Relaxed structures: P-3m1 Pr2O2Se(01-11) on I-42d CuGaS2(101)

3 cells of Pr2O2Se(01-11) on 3 of CuGaS2(101), with [10-1-1] along [1-3-1]; the film is strained by +0.8% and −2.9% in the plane and +1.1% along its normal. The learned potential PET-MAD placed the film on the substrate, for up to three pairs of terminations. DFT then relaxed up to 6 Å on each side of the interface, with the rest of the substrate held and the rest of the film rigid, and the same atoms of each slab alone.

The interface (30 Cu, 30 Ga, 36 O, 36 Pr, 60 S and 18 Se atoms), relaxed in r2SCAN+rVV10:
210
Lattice="7.9583 5.8653 0 -7.9583 5.8653 0 0 0 56" pbc="T T F"
S -6.631 5.031 7.121
S -1.326 5.031 7.121
S 3.98 5.031 7.121
S 1.266 2.735 8.108
S -1.387 8.601 8.108
S 3.919 8.601 8.108
Ga -5.686 6.636 8.247
Ga -0.381 6.636 8.247
Ga 4.925 6.636 8.247
Ga -2.661 4.394 8.801
Ga 2.645 4.394 8.801
Ga -0.008 10.259 8.801
S -3.904 6.236 9.529
S 1.401 6.236 9.529
S 6.707 6.236 9.529
Cu 0.099 2.175 9.989
Cu -2.554 8.04 9.989
Cu 2.752 8.04 9.989
S -1.339 3.873 10.631
S 3.967 3.873 10.631
S 1.314 9.738 10.631
Cu -5.339 5.646 11.212
Cu -0.033 5.646 11.212
Cu 5.272 5.646 11.212
S 1.327 1.569 11.824
S -1.326 7.435 11.824
S 3.98 7.435 11.824
Ga -2.653 3.332 12.413
Ga 2.653 3.332 12.413
Ga 0 9.197 12.413
S -3.982 5.098 13.004
S 1.324 5.098 13.004
S 6.629 5.098 13.004
Ga 0 0.999 13.596
Ga -2.653 6.865 13.596
Ga 2.653 6.865 13.596
S -1.326 2.767 14.19
S -3.979 8.632 14.19
S 1.326 8.632 14.19
Cu -5.306 4.532 14.779
Cu 0 4.532 14.779
Cu 5.306 4.532 14.779
S -6.629 6.298 15.37
S -1.324 6.298 15.37
S 3.982 6.298 15.37
Cu -2.653 2.199 15.962
Cu 2.653 2.199 15.962
Cu 0 8.065 15.962
S -3.979 3.964 16.551
S 1.326 3.964 16.551
S -1.326 9.83 16.551
Ga -2.653 5.732 17.145
Ga 2.653 5.732 17.145
Ga 0 11.597 17.145
S -1.329 1.633 17.736
S -3.982 7.498 17.736
S 1.324 7.498 17.736
Ga 0 3.399 18.328
Ga -2.653 9.264 18.328
Ga 2.653 9.264 18.328
S -6.632 5.166 18.922
S -1.326 5.166 18.922
S 3.979 5.166 18.922
Cu -5.306 6.931 19.511
Cu 0 6.932 19.511
Cu 5.306 6.931 19.511
S 1.329 2.832 20.102
S -1.324 8.698 20.102
S 3.982 8.698 20.102
Cu -2.653 4.599 20.694
Cu 2.653 4.599 20.694
Cu 0 10.464 20.694
S -3.979 6.364 21.283
S 1.326 6.364 21.283
S 6.632 6.364 21.283
Ga 0 2.266 21.877
Ga -2.653 8.131 21.877
Ga 2.653 8.131 21.877
S -1.329 4.032 22.468
S 3.977 4.032 22.468
S 1.324 9.898 22.468
Ga -5.306 5.798 23.06
Ga 0 5.798 23.06
Ga 5.306 5.799 23.06
S 1.326 1.701 23.653
S -1.326 7.566 23.653
S 3.979 7.566 23.653
Cu -2.653 3.466 24.243
Cu 2.653 3.466 24.243
Cu 0 9.331 24.243
S 1.327 5.229 24.846
S -3.955 5.263 24.793
S 6.597 5.198 24.867
Cu 0.008 1.078 25.415
Cu 2.666 6.976 25.434
Cu -2.644 7.024 25.465
S -1.264 2.902 25.921
S 1.355 8.774 25.971
S -4.044 8.74 26.072
Ga -5.33 4.703 26.521
Ga 0.033 4.637 26.652
Ga 5.261 4.63 26.666
S -6.671 6.418 27.232
S 3.931 6.401 27.238
S -1.239 6.474 27.187
Ga -2.609 2.315 27.65
Ga 0.146 8.213 27.819
Ga 2.574 2.354 27.877
S -3.853 4.208 28.155
S 1.33 4.184 28.511
S -1.371 9.835 28.457
Cu 7.592 5.957 28.632
Cu -2.933 6.222 28.572
Cu 3.034 6.127 29.28
S -1.568 1.736 29.492
S 1.311 7.67 29.634
Cu 2.892 9.122 29.675
S -4.303 7.577 29.777
Cu -0.229 3.495 29.929
Cu -2.128 8.228 29.88
O 3.448 5.767 31.17
O -4.467 3.804 31.435
Pr 4.571 7.682 32.034
Se -1.162 7.754 32.014
Se -0.99 3.884 32.132
Pr 4.487 3.879 32.199
Se 6.976 5.748 32.208
Pr -3.469 5.788 32.199
Pr 1.278 5.856 32.209
Pr 1.277 9.602 32.361
Pr 1.376 1.865 32.625
O -4.31 7.757 33.028
O 2.382 7.676 33.149
O 2.274 4.059 33.154
O -5.686 5.594 33.197
O 5.015 7.74 34.374
O 5.027 3.94 34.475
O -2.92 5.675 34.464
Pr -1.849 3.799 35.248
Pr 6.124 5.814 35.228
Pr -1.947 7.744 35.167
Se 0.452 5.811 35.304
Se 0.477 9.656 35.339
Se 0.534 1.884 35.395
Pr 2.864 3.853 35.48
Pr -5.088 5.767 35.498
Pr 2.844 7.722 35.495
O -4.013 3.799 36.313
O 3.942 5.806 36.313
O -4.016 7.74 36.31
O -1.397 3.827 37.577
O 6.561 5.782 37.577
O -1.397 7.737 37.577
Pr -0.294 1.891 38.38
Pr -0.294 5.801 38.38
Pr -0.294 9.711 38.38
Se 2.059 3.83 38.516
Se -5.899 5.785 38.516
Se 2.059 7.74 38.516
Pr -3.545 3.819 38.656
Pr 4.414 5.774 38.656
Pr -3.545 7.73 38.656
O -2.443 1.882 39.461
O -2.443 5.792 39.461
O -2.443 9.702 39.461
O 0.157 1.872 40.74
O 0.157 5.782 40.74
O 0.157 9.693 40.74
Pr 1.26 3.846 41.543
Pr -6.698 5.801 41.543
Pr 1.26 7.756 41.543
Se -4.345 3.83 41.679
Se 3.613 5.785 41.679
Se -4.345 7.74 41.679
Pr -1.99 1.864 41.819
Pr -1.99 5.774 41.819
Pr -1.99 9.685 41.819
O -0.889 3.837 42.624
O 7.069 5.792 42.624
O -0.889 7.747 42.624
O 1.711 3.827 43.903
O -6.247 5.782 43.903
O 1.711 7.738 43.903
Pr -5.14 3.831 44.687
Pr 2.819 5.786 44.687
Pr -5.14 7.741 44.687
Se 5.19 3.828 44.86
Se -2.768 5.784 44.86
Se 5.19 7.739 44.86
Pr -0.421 3.827 45.039
Pr 7.537 5.782 45.039
Pr -0.421 7.738 45.039
O 0.685 1.874 45.838
O 0.685 5.784 45.838
O 0.685 9.695 45.838
O -4.626 3.832 46.998
O 3.332 5.787 46.998
O -4.626 7.742 46.998
Pr 4.382 3.834 47.814
Pr -3.577 5.789 47.814
Pr 4.382 7.745 47.814
Pr 1.199 1.877 48.202
Se -1.243 3.832 48.233
Pr 1.199 5.787 48.202
Se 6.715 5.787 48.233
Se -1.243 7.742 48.233
Pr 1.199 9.697 48.202
O 2.301 3.833 48.806
O -5.658 5.788 48.806
O 2.301 7.743 48.806

The strained slab of P-3m1 Pr2O2Se(01-11) alone (36 O, 36 Pr and 18 Se atoms), relaxed in r2SCAN+rVV10:
90
Lattice="7.9583 5.8653 0 -7.9583 5.8653 0 0 0 30.72" pbc="T T F"
O -4.691 3.844 6.701
O 3.268 5.799 6.701
O -4.691 7.754 6.701
Se -1.143 3.844 7.286
Pr 4.353 3.844 7.327
Pr -3.605 5.799 7.327
Se 6.815 5.799 7.286
Se -1.143 7.754 7.286
Pr 4.354 7.754 7.327
Pr 1.184 1.889 7.711
Pr 1.184 5.799 7.711
Pr 1.184 9.709 7.711
O 2.24 3.844 8.512
O -5.719 5.799 8.512
O 2.24 7.754 8.512
O 4.907 3.844 9.654
O -3.051 5.799 9.654
O 4.907 7.754 9.654
Pr -1.948 3.844 10.436
Pr 6.01 5.799 10.436
Pr -1.949 7.754 10.436
Se 0.405 1.889 10.637
Se 0.405 5.799 10.637
Se 0.405 9.709 10.637
Pr 2.776 3.843 10.8
Pr -5.183 5.798 10.8
Pr 2.776 7.753 10.8
O -4.079 3.842 11.565
O 3.879 5.797 11.565
O -4.079 7.753 11.565
O -1.48 3.843 12.841
O 6.478 5.798 12.841
O -1.48 7.753 12.841
Pr -0.377 1.907 13.643
Pr -0.377 5.817 13.643
Pr -0.377 9.727 13.643
Se 1.976 3.846 13.779
Se -5.982 5.801 13.779
Se 1.977 7.756 13.779
Pr -3.627 3.835 13.919
Pr 4.331 5.79 13.919
Pr -3.627 7.745 13.919
O -2.526 1.898 14.724
O -2.526 5.808 14.724
O -2.526 9.718 14.724
O 0.074 1.888 16.004
O 0.074 5.798 16.004
O 0.074 9.709 16.004
Pr 1.177 3.862 16.806
Pr -6.781 5.817 16.806
Pr 1.177 7.772 16.806
Se -4.428 3.846 16.942
Se 3.531 5.801 16.942
Se -4.428 7.756 16.942
Pr -2.073 1.88 17.082
Pr -2.073 5.79 17.082
Pr -2.073 9.701 17.082
O -0.972 3.853 17.887
O 6.987 5.808 17.887
O -0.972 7.763 17.887
O 1.628 3.843 19.166
O -6.33 5.798 19.166
O 1.628 7.753 19.166
Pr 2.736 5.802 19.95
Pr -5.222 7.757 19.95
Pr 2.736 9.712 19.95
Se 5.108 3.844 20.124
Se -2.851 5.799 20.124
Se 5.108 7.755 20.124
Pr -0.503 3.843 20.303
Pr 7.455 5.798 20.303
Pr -0.503 7.753 20.303
O 0.603 1.89 21.102
O 0.603 5.8 21.102
O 0.603 9.71 21.102
O -4.709 3.848 22.262
O 3.25 5.803 22.262
O -4.709 7.758 22.262
Pr 4.299 3.85 23.077
Pr -3.659 5.805 23.077
Pr 4.299 7.76 23.077
Pr 1.116 1.893 23.466
Se -1.326 3.848 23.496
Pr 1.116 5.803 23.466
Se 6.632 5.803 23.496
Se -1.326 7.758 23.496
Pr 1.116 9.713 23.466
O 2.218 3.849 24.069
O -5.74 5.804 24.069
O 2.218 7.759 24.069

The interface (30 Cu, 30 Ga, 36 O, 36 Pr, 60 S and 18 Se atoms), relaxed in r2SCAN+rVV10:
210
Lattice="7.9583 5.8653 0 -7.9583 5.8653 0 0 0 56" pbc="T T F"
S -1.647 1.563 7.025
S -4.299 7.428 7.025
S 1.006 7.428 7.025
Cu -0.073 0.267 7.579
Cu -2.726 6.132 7.579
Cu 2.58 6.132 7.579
Cu -0.305 2.854 8.232
Cu -2.958 8.719 8.232
Cu 2.348 8.719 8.232
S -6.537 4.95 8.531
S -1.231 4.95 8.531
S 4.074 4.95 8.531
Ga -5.22 6.821 8.982
Ga 0.085 6.821 8.982
Ga 5.391 6.821 8.982
S 1.361 2.685 9.688
S -1.292 8.55 9.688
S 4.013 8.55 9.688
Ga -2.66 4.486 10.277
Ga 2.645 4.486 10.277
Ga -0.008 10.351 10.277
S -3.987 6.245 10.862
S 1.318 6.245 10.862
S 6.624 6.245 10.862
Cu 0.001 2.138 11.439
Cu -2.652 8.004 11.439
Cu 2.654 8.004 11.439
S -1.324 3.899 12.038
S 3.982 3.899 12.038
S 1.329 9.764 12.038
Cu -5.306 5.665 12.63
Cu 0 5.665 12.63
Cu 5.306 5.665 12.63
S 1.326 1.565 13.219
S -1.326 7.43 13.219
S 3.979 7.43 13.219
Ga -2.653 3.332 13.813
Ga 2.653 3.332 13.813
Ga 0 9.197 13.813
S -3.982 5.098 14.404
S 1.324 5.098 14.404
S 6.629 5.098 14.404
Ga 0 0.999 14.996
Ga -2.653 6.865 14.996
Ga 2.653 6.865 14.996
S -1.326 2.767 15.589
S -3.979 8.632 15.589
S 1.326 8.632 15.589
Cu -5.306 4.532 16.179
Cu 0 4.532 16.179
Cu 5.306 4.532 16.179
S -6.629 6.298 16.77
S -1.324 6.298 16.77
S 3.982 6.298 16.77
Cu -2.653 2.199 17.362
Cu 2.653 2.199 17.362
Cu 0 8.065 17.362
S -3.979 3.964 17.951
S 1.326 3.964 17.951
S -1.326 9.83 17.951
Ga -2.653 5.732 18.545
Ga 2.653 5.732 18.545
Ga 0 11.597 18.545
S -1.329 1.633 19.136
S -3.982 7.498 19.136
S 1.324 7.498 19.136
Ga 0 3.399 19.728
Ga -2.653 9.264 19.728
Ga 2.653 9.264 19.728
S -6.632 5.166 20.321
S -1.326 5.166 20.321
S 3.979 5.166 20.321
Cu -5.306 6.931 20.911
Cu 0 6.932 20.911
Cu 5.306 6.931 20.911
S 1.329 2.832 21.502
S -1.324 8.698 21.502
S 3.982 8.698 21.502
Cu -2.653 4.599 22.094
Cu 2.653 4.599 22.094
Cu 0 10.464 22.094
S -3.979 6.364 22.683
S 1.326 6.364 22.683
S 6.632 6.364 22.683
Ga 0 2.266 23.277
Ga -2.653 8.131 23.277
Ga 2.653 8.131 23.277
S -1.329 4.032 23.868
S 3.977 4.032 23.868
S 1.324 9.898 23.868
Ga 5.282 5.828 24.422
Ga -5.269 5.779 24.471
Ga 0.008 5.787 24.463
S 1.314 1.666 25.058
S -1.305 7.548 25.058
S 3.977 7.586 25.055
Cu -0.061 9.38 25.619
Cu -2.549 3.405 25.741
Cu 2.642 3.427 25.677
S -3.861 5.248 26.206
S 6.618 5.318 26.163
S 1.253 5.16 26.274
Cu 2.583 6.947 26.737
Cu 0.001 1.195 26.913
Cu -2.371 6.875 27.013
S -3.76 8.689 27.235
S 1.314 8.748 27.325
S -1.348 2.893 27.65
Ga -5.268 4.599 27.856
Ga 5.189 4.798 27.869
Ga -0.016 4.762 28.194
Ga 2.355 2.369 28.343
S -6.583 6.298 28.612
S 3.745 6.358 28.573
S -1.144 6.593 28.949
Ga -2.921 2.199 29.282
Ga 0.112 8.588 29.253
S -1.3 10.304 29.459
S 1.508 3.884 29.678
S -4.07 4.092 29.672
O 0.741 8.812 31.026
Se 5.212 7.142 31.68
O 0.653 1.185 31.77
O 0.562 5.213 31.845
Pr -0.386 10.968 32.091
Pr -0.363 3.189 32.218
Pr -0.506 7.091 32.241
Se -2.896 9.04 32.308
Pr 2.847 9.038 32.342
Se -2.783 5.149 32.45
Pr 2.74 5.152 32.458
Pr -5.16 7.068 32.575
O -6.238 4.951 33.235
O 1.788 3.204 33.347
O 1.773 7.207 33.284
O -0.89 3.142 34.549
O -0.925 11.026 34.455
O -0.892 7.133 34.573
Pr -1.977 5.134 35.326
Pr 5.989 7.093 35.349
Pr -2.022 9.069 35.3
Se 3.608 5.179 35.421
Se 3.64 9.034 35.437
Se -4.383 7.074 35.489
Pr 1.255 3.186 35.642
Pr -6.723 5.107 35.586
Pr 1.26 7.123 35.612
O 0.15 1.198 36.424
O 0.175 5.145 36.419
O 0.142 9.077 36.415
O -2.465 5.14 37.69
O 5.493 7.095 37.69
O -2.465 9.05 37.69
Pr -3.568 3.203 38.492
Pr 4.39 5.158 38.492
Pr -3.568 7.114 38.492
Se 2.036 3.187 38.628
Se -5.922 5.142 38.628
Se 2.036 7.098 38.628
Pr -0.318 1.222 38.768
Pr -0.318 5.132 38.768
Pr -0.318 9.042 38.768
O -1.42 3.195 39.573
O 6.539 5.15 39.573
O -1.42 7.105 39.573
O -4.02 3.185 40.852
O 3.939 5.14 40.852
O -4.02 7.095 40.852
Pr 2.836 3.203 41.655
Pr -5.123 5.158 41.655
Pr 2.836 7.114 41.655
Se 0.482 1.232 41.791
Se 0.482 5.142 41.791
Se 0.482 9.053 41.791
Pr -1.872 3.177 41.931
Pr 6.086 5.132 41.931
Pr -1.872 7.087 41.931
O -2.974 5.15 42.736
O 4.984 7.105 42.736
O -2.974 9.06 42.736
O 2.385 3.185 44.015
O -5.574 5.14 44.015
O 2.385 7.095 44.015
Pr 1.277 1.233 44.799
Pr 1.277 5.143 44.799
Pr 1.277 9.053 44.799
Se -1.095 3.186 44.973
Se 6.864 5.141 44.973
Se -1.095 7.096 44.973
Pr -3.442 5.14 45.152
Pr 4.516 7.095 45.152
Pr -3.442 9.05 45.152
O 3.41 5.142 45.95
O -4.548 7.097 45.95
O 3.41 9.052 45.95
O 0.763 1.234 47.111
O 0.763 5.145 47.111
O 0.763 9.055 47.111
Pr -0.286 3.192 47.926
Pr -0.286 7.102 47.926
Pr -0.286 11.012 47.926
Se -2.619 5.145 48.345
Pr 2.897 5.144 48.315
Pr -5.062 7.1 48.315
Se 5.339 7.1 48.345
Se -2.619 9.055 48.345
Pr 2.897 9.055 48.315
O 1.795 3.191 48.918
O -6.163 5.146 48.918
O 1.795 7.101 48.918
